Relaxed structures: R-3c RhF3(11-20) on P21/c ZrO2(110)

1 cell of RhF3(11-20) on 1 of ZrO2(110), with [1-10-1] along [001]; the film is strained by +2.3% and +0.1% in the plane and +0.2% along its normal. The learned potential PET-MAD placed the film on the substrate, for up to three pairs of terminations. DFT then relaxed up to 6 Å on each side of the interface, with the rest of the substrate held and the rest of the film rigid, and the same atoms of each slab alone.

The interface (60 F, 40 O, 20 Rh and 20 Zr atoms), relaxed in r2SCAN+rVV10:
140
Lattice="5.3182 0 0 -0.8306 7.2795 0 0 0 56" pbc="T T F"
O 2.781 4.173 7.201
O 0.261 4.269 7.256
O 3.083 7.166 7.331
O 1.305 0.494 7.537
Zr 1.434 2.585 7.574
Zr 1.538 5.926 7.701
O -0.242 2.266 8.696
Zr 4.104 4.085 8.828
Zr 4.939 0.221 8.982
O 2.435 2.708 9.225
O 0.057 5.817 9.292
O 2.694 5.721 9.407
O 1.086 0.74 10.836
O 3.739 0.65 10.755
O 4.097 3.644 10.926
Zr 1.443 6.253 11.067
Zr 2.371 2.401 11.27
O 1.437 4.216 11.51
O -0.305 5.966 12.239
Zr 4.959 0.512 12.548
Zr -0.304 3.964 12.74
O 2.354 6.591 12.847
O 0.927 2.185 12.955
O 3.587 2.24 13.008
O 3.727 4.419 14.401
O 1.068 4.474 14.454
O 4.96 0.068 14.563
Zr 2.3 2.695 14.669
Zr 2.355 6.147 14.862
O 2.301 0.693 15.171
O 0.525 2.43 15.877
Zr -0.359 4.255 16.186
Zr 0.526 0.428 16.378
O 3.184 3.055 16.485
O 0.927 5.928 16.593
O 3.587 5.983 16.646
O 4.558 0.883 18.04
O 1.899 0.938 18.093
O -0.358 3.811 18.201
Zr 2.3 6.438 18.308
Zr 3.185 2.611 18.5
O 2.301 4.436 18.809
O 0.498 6.169 19.487
Zr 0.474 0.721 19.834
Zr 0.536 4.168 19.999
O 3.143 6.846 20.147
O 1.772 2.376 20.233
O 4.423 2.484 20.309
O 1.916 4.641 21.627
O 4.558 4.678 21.687
O 0.505 0.262 21.836
Zr 3.131 2.95 21.984
Zr 3.173 6.392 22.161
O 3.163 0.981 22.48
O 1.31 2.655 23.159
Zr 0.486 4.508 23.352
Zr 1.42 0.646 23.645
O 1.648 6.111 23.563
O 3.88 3.583 23.861
O 4.416 6.445 24.017
F 2.806 0.55 25.205
F 5.135 1.503 25.279
F 0.622 4.106 25.368
Rh 4.223 3.262 25.824
Rh 3.685 6.932 25.823
F 3.385 5.012 26.297
F 0.191 6.759 26.534
F 2.463 2.557 26.59
F 3.694 0.072 27.615
F -0.272 2.664 27.602
F 1.303 4.885 27.616
Rh 1.53 3.083 28.309
Rh 1.115 6.697 28.323
F 1.697 1.248 29.052
F 3.239 3.692 29.11
F -0.593 6.09 29.107
F 4.404 1.28 29.955
F 0.62 3.665 29.96
F 2.048 6.203 29.983
Rh 4.206 3.101 30.733
Rh 3.79 6.739 30.73
F 1.021 0.045 31.515
F 2.483 2.519 31.512
F 4.001 4.921 31.52
F 3.681 0.046 32.37
F -0.171 2.509 32.37
F 1.336 4.92 32.366
Rh 1.546 3.099 33.154
Rh 1.131 6.74 33.156
F 1.757 1.281 33.944
F 3.265 3.685 33.939
F -0.591 6.159 33.935
F 4.41 1.28 34.789
F 0.606 3.686 34.793
F 2.073 6.149 34.794
Rh 4.206 3.101 35.579
Rh 3.79 6.739 35.577
F 1.021 0.045 36.362
F 2.483 2.519 36.358
F 4.001 4.921 36.367
F 3.681 0.046 37.217
F -0.171 2.509 37.217
F 1.336 4.92 37.212
Rh 1.546 3.099 38
Rh 1.131 6.74 38.002
F 1.757 1.281 38.79
F 3.265 3.685 38.785
F -0.591 6.159 38.782
F 4.41 1.28 39.636
F 0.606 3.686 39.64
F 2.073 6.149 39.64
Rh 4.206 3.101 40.426
Rh 3.79 6.739 40.423
F 1.021 0.045 41.209
F 2.483 2.519 41.205
F 4.001 4.921 41.213
F 3.681 0.046 42.063
F -0.171 2.509 42.063
F 1.336 4.92 42.059
Rh 1.546 3.099 42.847
Rh 1.131 6.74 42.849
F 1.756 1.28 43.63
F 3.244 3.71 43.65
F -0.569 6.134 43.652
F 4.412 1.282 44.505
F 0.586 3.679 44.479
F 2.09 6.162 44.482
Rh 4.191 3.102 45.289
Rh 3.804 6.744 45.288
F 1.035 0.064 46.097
F 2.469 2.515 46.098
F 3.992 4.921 46.072
F 3.706 0.085 46.897
F -0.199 2.479 46.899
F 1.331 4.928 46.935
Rh 1.538 3.104 47.716
Rh 1.132 6.751 47.714
F 1.761 1.287 48.529
F -0.297 6.129 48.749
F 2.959 3.74 48.754

The strained slab of R-3c RhF3(11-20) alone (60 F and 20 Rh atoms), relaxed in r2SCAN+rVV10:
80
Lattice="5.3182 0 0 -0.8306 7.2795 0 0 0 38.4" pbc="T T F"
F 0.405 3.709 7.351
F 2.298 6.133 7.353
F 4.428 1.28 7.525
Rh 4.235 3.102 8.321
Rh 3.789 6.738 8.321
F 1.048 0.088 9.12
F 2.489 2.469 9.12
F 4.01 4.92 9.106
F 3.724 0.042 9.932
F -0.186 2.517 9.932
F 1.354 4.917 9.928
Rh 1.546 3.098 10.715
Rh 1.161 6.736 10.713
F 1.769 1.277 11.502
F 3.261 3.681 11.512
F -0.554 6.152 11.51
F 2.104 6.118 12.347
F 4.425 1.275 12.354
F 0.602 3.713 12.35
Rh 4.22 3.096 13.142
Rh 3.805 6.734 13.14
F 1.036 0.04 13.925
F 2.498 2.514 13.921
F 4.016 4.916 13.93
F 3.695 0.041 14.78
F -0.156 2.504 14.78
F 1.351 4.915 14.776
Rh 1.561 3.094 15.563
Rh 1.146 6.736 15.566
F 3.28 3.68 16.348
F -0.577 6.154 16.345
F 1.772 1.276 16.353
F 4.425 1.275 17.199
F 0.621 3.681 17.203
F 2.087 6.144 17.203
Rh 4.22 3.096 17.989
Rh 3.805 6.734 17.986
F 1.036 0.04 18.772
F 2.498 2.514 18.768
F 4.016 4.916 18.776
F 3.695 0.041 19.626
F -0.156 2.504 19.626
F 1.351 4.915 19.622
Rh 1.561 3.094 20.41
Rh 1.146 6.736 20.412
F 1.772 1.276 21.2
F 3.28 3.68 21.195
F -0.577 6.154 21.191
F 4.425 1.275 22.045
F 0.621 3.681 22.05
F 2.087 6.144 22.05
Rh 4.22 3.096 22.835
Rh 3.805 6.734 22.833
F 1.036 0.04 23.618
F 2.498 2.514 23.614
F 4.016 4.916 23.623
F 3.695 0.041 24.473
F -0.156 2.504 24.473
F 1.351 4.915 24.469
Rh 1.561 3.094 25.256
Rh 1.146 6.736 25.259
F 1.771 1.275 26.04
F 3.258 3.705 26.06
F -0.554 6.129 26.061
F 4.426 1.277 26.915
F 0.601 3.674 26.889
F 2.105 6.157 26.891
Rh 4.205 3.097 27.699
Rh 3.819 6.739 27.698
F 1.049 0.059 28.507
F 2.483 2.51 28.508
F 4.007 4.917 28.482
F 3.72 0.08 29.307
F -0.184 2.475 29.308
F 1.345 4.923 29.345
Rh 1.553 3.099 30.125
Rh 1.147 6.747 30.124
F 1.775 1.283 30.939
F 2.974 3.735 31.163
F -0.282 6.124 31.159

The interface (60 F, 40 O, 20 Rh and 20 Zr atoms), relaxed in r2SCAN+rVV10:
140
Lattice="5.3182 0 0 -0.8306 7.2795 0 0 0 56" pbc="T T F"
O 2.781 4.173 7.009
O 0.261 4.269 7.064
O 3.083 7.166 7.139
O 1.305 0.494 7.345
Zr 1.434 2.585 7.383
Zr 1.538 5.926 7.51
O -0.242 2.266 8.504
Zr 4.104 4.085 8.636
Zr 4.939 0.221 8.79
O 2.435 2.708 9.033
O 0.057 5.817 9.1
O 2.694 5.721 9.216
O 1.086 0.74 10.645
O 3.739 0.65 10.563
O 4.097 3.644 10.734
Zr 1.443 6.253 10.875
Zr 2.371 2.401 11.079
O 1.437 4.216 11.318
O -0.305 5.966 12.047
Zr 4.959 0.512 12.356
Zr -0.304 3.964 12.549
O 2.354 6.591 12.655
O 0.927 2.185 12.763
O 3.587 2.24 12.816
O 3.727 4.419 14.21
O 1.068 4.474 14.263
O 4.96 0.068 14.371
Zr 2.3 2.695 14.477
Zr 2.355 6.147 14.67
O 2.301 0.693 14.979
O 0.525 2.43 15.685
Zr -0.359 4.255 15.994
Zr 0.526 0.428 16.187
O 3.184 3.055 16.293
O 0.927 5.928 16.401
O 3.587 5.983 16.455
O 4.558 0.883 17.848
O 1.899 0.938 17.901
O -0.358 3.811 18.009
Zr 2.3 6.438 18.116
Zr 3.185 2.611 18.308
O 2.301 4.436 18.617
O 0.531 6.183 19.316
Zr 0.453 0.701 19.636
Zr 0.536 4.166 19.793
O 3.178 6.783 19.948
O 1.733 2.38 20.019
O 4.413 2.444 20.088
O 4.627 4.737 21.407
O 1.925 4.662 21.551
O 0.389 0.284 21.705
Zr 3.152 2.851 21.775
Zr 3.203 6.33 22.014
O 2.995 0.796 22.211
O 1.471 2.624 23.059
Zr 0.481 4.399 23.142
O 4.247 3.228 23.319
Zr 1.326 0.581 23.47
O 1.847 6.07 23.813
O 4.503 6.034 23.872
F 4.838 1.197 24.427
F 2.87 3.86 25.119
F 2.038 1.249 25.266
Rh 3.104 5.793 25.42
Rh 3.697 2.082 25.843
F 1.432 5.362 26.449
F 4.004 0.276 26.479
F 0.072 2.863 26.479
F 4.177 5.275 27.087
F 1.161 0.401 27.37
F 2.708 2.776 27.405
Rh 0.957 2.221 28.141
Rh 0.488 5.854 28.09
F 4.545 1.618 28.904
F 0.714 4.039 28.887
F 2.195 6.434 28.918
F -0.459 6.428 29.73
F 1.857 1.59 29.773
F 3.372 4.018 29.75
Rh 3.575 2.196 30.537
Rh 3.16 5.837 30.534
F 3.78 0.376 31.324
F -0.02 2.778 31.316
F 1.442 5.252 31.319
F 1.127 0.377 32.17
F 2.634 2.788 32.174
F 4.1 5.25 32.174
Rh 0.917 2.198 32.958
Rh 0.501 5.836 32.96
F 4.516 1.612 33.743
F 0.705 4.016 33.748
F 2.224 6.417 33.739
F 1.857 1.611 34.597
F 3.371 4.016 34.593
F -0.441 6.427 34.597
Rh 3.575 2.196 35.383
Rh 3.16 5.837 35.381
F 3.78 0.376 36.171
F -0.02 2.778 36.162
F 1.442 5.252 36.166
F 1.127 0.377 37.016
F 2.634 2.788 37.021
F 4.1 5.25 37.021
Rh 0.917 2.198 37.804
Rh 0.501 5.836 37.806
F 4.516 1.612 38.589
F 0.705 4.016 38.594
F 2.224 6.417 38.586
F 1.857 1.611 39.444
F 3.371 4.016 39.44
F -0.441 6.427 39.444
Rh 3.575 2.196 40.23
Rh 3.16 5.837 40.227
F 3.78 0.376 41.017
F -0.02 2.778 41.009
F 1.442 5.252 41.013
F 1.127 0.377 41.863
F 2.634 2.788 41.867
F 4.1 5.25 41.867
Rh 0.917 2.198 42.651
Rh 0.501 5.836 42.653
F 4.517 1.61 43.438
F 0.699 4.016 43.43
F 2.204 6.424 43.463
F 1.865 1.602 44.283
F 3.351 3.997 44.312
F -0.442 6.428 44.283
Rh 3.586 2.178 45.09
Rh 3.168 5.812 45.09
F 3.832 0.363 45.866
F -0.031 2.776 45.868
F 1.499 5.185 45.912
F 1.179 0.4 46.709
F 4.14 5.219 46.679
F 2.746 2.701 46.817
Rh 0.952 2.218 47.522
Rh 0.528 5.902 47.521
F 0.666 4.042 48.306
F 2.114 6.447 48.309
F -0.431 6.629 48.953

The strained slab of R-3c RhF3(11-20) alone (60 F and 20 Rh atoms), relaxed in r2SCAN+rVV10:
80
Lattice="5.3182 0 0 -0.8306 7.2795 0 0 0 38.4" pbc="T T F"
F 4.537 1.431 6.866
F 1.961 1.557 7.529
F 3.393 3.967 7.506
Rh 3.56 2.113 8.3
Rh 3.147 5.782 8.312
F 1.336 5.319 9.007
F 3.759 0.315 9.116
F -0.061 2.811 9.125
F 1.091 0.378 9.934
F 2.579 2.847 9.897
F 4.103 5.235 9.961
Rh 0.908 2.207 10.716
Rh 0.489 5.845 10.716
F 4.515 1.585 11.512
F 0.72 4.028 11.499
F 2.209 6.421 11.508
F 1.87 1.585 12.341
F 3.374 4.004 12.359
F -0.438 6.418 12.362
Rh 3.575 2.182 13.143
Rh 3.16 5.823 13.141
F 3.78 0.362 13.931
F -0.02 2.764 13.922
F 1.441 5.237 13.926
F 1.127 0.362 14.776
F 2.634 2.773 14.781
F 4.1 5.236 14.781
Rh 0.916 2.183 15.564
Rh 0.501 5.822 15.566
F 4.516 1.598 16.349
F 2.224 6.403 16.346
F 0.705 4.001 16.354
F 1.856 1.596 17.204
F 3.37 4.002 17.2
F -0.441 6.413 17.204
Rh 3.575 2.182 17.99
Rh 3.16 5.823 17.987
F 3.78 0.362 18.777
F -0.02 2.764 18.769
F 1.441 5.237 18.772
F 1.127 0.362 19.623
F 2.634 2.773 19.627
F 4.1 5.236 19.627
Rh 0.916 2.183 20.41
Rh 0.501 5.822 20.413
F 4.516 1.598 21.196
F 0.705 4.001 21.201
F 2.224 6.403 21.192
F 3.37 4.002 22.046
F 1.856 1.596 22.05
F -0.441 6.413 22.05
Rh 3.575 2.182 22.836
Rh 3.16 5.823 22.834
F 3.78 0.362 23.624
F -0.02 2.764 23.615
F 1.441 5.237 23.619
F 1.127 0.362 24.469
F 2.634 2.773 24.474
F 4.1 5.236 24.474
Rh 0.916 2.183 25.257
Rh 0.501 5.822 25.259
F 4.516 1.596 26.045
F 0.699 4.002 26.037
F 2.204 6.41 26.069
F 1.865 1.588 26.889
F 3.351 3.982 26.918
F -0.442 6.414 26.89
Rh 3.586 2.164 27.697
Rh 3.168 5.798 27.697
F 3.831 0.349 28.473
F -0.031 2.761 28.475
F 1.499 5.171 28.519
F 1.179 0.386 29.315
F 4.14 5.205 29.286
F 2.746 2.687 29.423
Rh 0.952 2.204 30.128
Rh 0.527 5.888 30.128
F 0.666 4.027 30.912
F 2.113 6.433 30.916
F -0.432 6.615 31.56

The interface (60 F, 40 O, 20 Rh and 20 Zr atoms), relaxed in r2SCAN+rVV10:
140
Lattice="5.3182 0 0 -0.8306 7.2795 0 0 0 57.6" pbc="T T F"
O 2.781 4.173 7.13
O 0.261 4.269 7.185
O 3.083 7.166 7.261
O 1.305 0.494 7.467
Zr 1.434 2.585 7.504
Zr 1.538 5.926 7.631
O -0.242 2.266 8.625
Zr 4.104 4.085 8.758
Zr 4.939 0.221 8.912
O 2.435 2.708 9.155
O 0.057 5.817 9.221
O 2.694 5.721 9.337
O 3.739 0.65 10.685
O 1.086 0.74 10.766
O 4.097 3.644 10.855
Zr 1.443 6.253 10.996
Zr 2.371 2.401 11.2
O 1.437 4.216 11.44
O -0.305 5.966 12.168
Zr 4.959 0.512 12.477
Zr -0.304 3.964 12.67
O 2.354 6.591 12.776
O 0.927 2.185 12.885
O 3.587 2.24 12.938
O 3.727 4.419 14.331
O 1.068 4.474 14.384
O 4.96 0.068 14.492
Zr 2.3 2.695 14.599
Zr 2.355 6.147 14.791
O 2.301 0.693 15.1
O 0.525 2.43 15.807
Zr -0.359 4.255 16.116
Zr 0.526 0.428 16.308
O 3.184 3.055 16.415
O 0.927 5.928 16.523
O 3.587 5.983 16.576
O 1.899 0.938 18.022
O 4.558 0.883 17.969
O -0.358 3.811 18.131
Zr 2.3 6.438 18.237
Zr 3.185 2.611 18.43
O 2.301 4.436 18.738
O 0.533 6.177 19.456
Zr 0.459 0.724 19.728
Zr 0.541 4.149 19.943
O 1.752 2.381 20.144
O 3.188 6.774 20.055
O 4.414 2.447 20.208
O 4.594 4.643 21.566
O 1.916 4.625 21.67
O 0.402 0.372 21.755
Zr 3.183 2.899 21.95
Zr 3.187 6.312 22.149
O 3.093 0.874 22.335
O 1.446 2.616 23.191
Zr 0.471 4.463 23.349
Zr 1.339 0.535 23.47
O 4.148 3.279 23.666
O 1.713 6.161 23.708
O 4.496 6.169 23.75
F 0.377 1.272 25.32
F 1.199 3.97 25.433
F 0.321 6.295 26.362
Rh 0.91 0.81 27.141
Rh 0.4 4.474 27.112
F 4.378 0.319 27.82
F 2.171 5.003 27.841
F 0.596 2.644 27.871
F 3.262 2.646 28.727
F -0.524 5.078 28.785
F 1.734 0.229 28.856
Rh 3.487 0.828 29.527
Rh 3.07 4.467 29.524
F -0.115 1.443 30.303
F 1.355 3.859 30.302
F 2.87 6.287 30.306
F 2.551 1.419 31.169
F 4.012 3.874 31.157
F 0.202 6.286 31.16
Rh 0.828 0.828 31.935
Rh 0.412 4.466 31.933
F 4.423 0.246 32.714
F 0.623 2.648 32.723
F 2.131 5.052 32.718
F 1.769 0.236 33.573
F 3.276 2.647 33.568
F -0.528 5.053 33.573
Rh 3.486 0.826 34.356
Rh 3.071 4.468 34.358
F -0.113 1.412 35.141
F 1.349 3.886 35.137
F 2.867 6.288 35.146
F 2.546 1.413 35.996
F 4.013 3.876 35.996
F 0.202 6.287 35.992
Rh 0.828 0.828 36.782
Rh 0.412 4.466 36.779
F 4.423 0.246 37.561
F 0.623 2.648 37.569
F 2.131 5.052 37.564
F 1.769 0.236 38.419
F 3.276 2.647 38.415
F -0.528 5.053 38.419
Rh 3.486 0.826 39.202
Rh 3.071 4.468 39.205
F -0.113 1.412 39.988
F 1.349 3.886 39.984
F 2.867 6.288 39.992
F 2.546 1.413 40.842
F 4.013 3.876 40.842
F 0.202 6.287 40.838
Rh 0.828 0.828 41.628
Rh 0.412 4.466 41.626
F 4.423 0.246 42.407
F 0.623 2.648 42.416
F 2.131 5.052 42.411
F 1.769 0.236 43.266
F 3.276 2.647 43.261
F -0.528 5.053 43.266
Rh 3.486 0.826 44.049
Rh 3.071 4.468 44.051
F 2.866 6.287 44.829
F -0.126 1.418 44.857
F 1.364 3.879 44.859
F 2.546 1.432 45.678
F 4.011 3.862 45.68
F 0.202 6.288 45.697
Rh 0.836 0.829 46.482
Rh 0.401 4.47 46.481
F 4.473 0.222 47.307
F 0.618 2.648 47.285
F 2.081 5.089 47.297
F 1.77 0.217 48.121
F -0.538 5.088 48.117
F 3.272 2.667 48.154
Rh 3.428 0.845 48.94
Rh 3.115 4.487 48.943
F 2.854 6.306 49.74
F 2.425 1.402 50.417
F 4.095 3.93 50.434

The strained slab of R-3c RhF3(11-20) alone (60 F and 20 Rh atoms), relaxed in r2SCAN+rVV10:
80
Lattice="5.3182 0 0 -0.8306 7.2795 0 0 0 38.4" pbc="T T F"
F 5.086 1.404 6.797
F 1.429 3.911 6.789
F 0.187 6.295 7.484
Rh 0.765 0.834 8.272
Rh 0.441 4.477 8.272
F 4.436 0.224 9.095
F 0.604 2.655 9.063
F 2.092 5.077 9.096
F 1.801 0.21 9.918
F 3.266 2.648 9.92
F 4.728 5.091 9.924
Rh 3.484 0.827 10.723
Rh 3.045 4.47 10.723
F -0.126 1.439 11.518
F 1.337 3.853 11.514
F 2.848 6.288 11.514
F 2.521 1.421 12.342
F 4.007 3.869 12.34
F 0.189 6.284 12.36
Rh 0.814 0.825 13.142
Rh 0.398 4.463 13.14
F 4.409 0.243 13.921
F 0.609 2.645 13.93
F 2.117 5.049 13.925
F 1.756 0.234 14.78
F 3.262 2.644 14.775
F -0.542 5.05 14.78
Rh 3.473 0.823 15.563
Rh 3.058 4.465 15.565
F -0.127 1.409 16.348
F 1.335 3.883 16.345
F 2.853 6.285 16.353
F 2.533 1.41 17.203
F 3.999 3.873 17.203
F 0.188 6.284 17.199
Rh 0.814 0.825 17.989
Rh 0.398 4.463 17.986
F 4.409 0.243 18.768
F 0.609 2.645 18.776
F 2.117 5.049 18.771
F 1.756 0.234 19.626
F 3.262 2.644 19.622
F -0.542 5.05 19.626
Rh 3.473 0.823 20.41
Rh 3.058 4.465 20.412
F -0.127 1.409 21.195
F 1.335 3.883 21.191
F 2.853 6.285 21.2
F 2.533 1.41 22.049
F 3.999 3.873 22.049
F 0.188 6.284 22.045
Rh 0.814 0.825 22.835
Rh 0.398 4.463 22.833
F 4.409 0.243 23.614
F 0.61 2.645 23.623
F 2.117 5.049 23.618
F 1.756 0.234 24.473
F 3.262 2.644 24.468
F -0.542 5.05 24.473
Rh 3.473 0.823 25.256
Rh 3.058 4.465 25.259
F 2.852 6.284 26.036
F -0.139 1.415 26.064
F 1.351 3.876 26.066
F 2.533 1.429 26.885
F 3.997 3.859 26.887
F 0.188 6.285 26.904
Rh 0.823 0.826 27.689
Rh 0.387 4.466 27.688
F 4.459 0.219 28.514
F 0.605 2.645 28.492
F 2.067 5.086 28.504
F 1.757 0.214 29.328
F -0.552 5.085 29.324
F 3.258 2.664 29.361
Rh 3.415 0.842 30.147
Rh 3.101 4.484 30.15
F 2.841 6.303 30.947
F 2.411 1.399 31.624
F 4.081 3.927 31.641
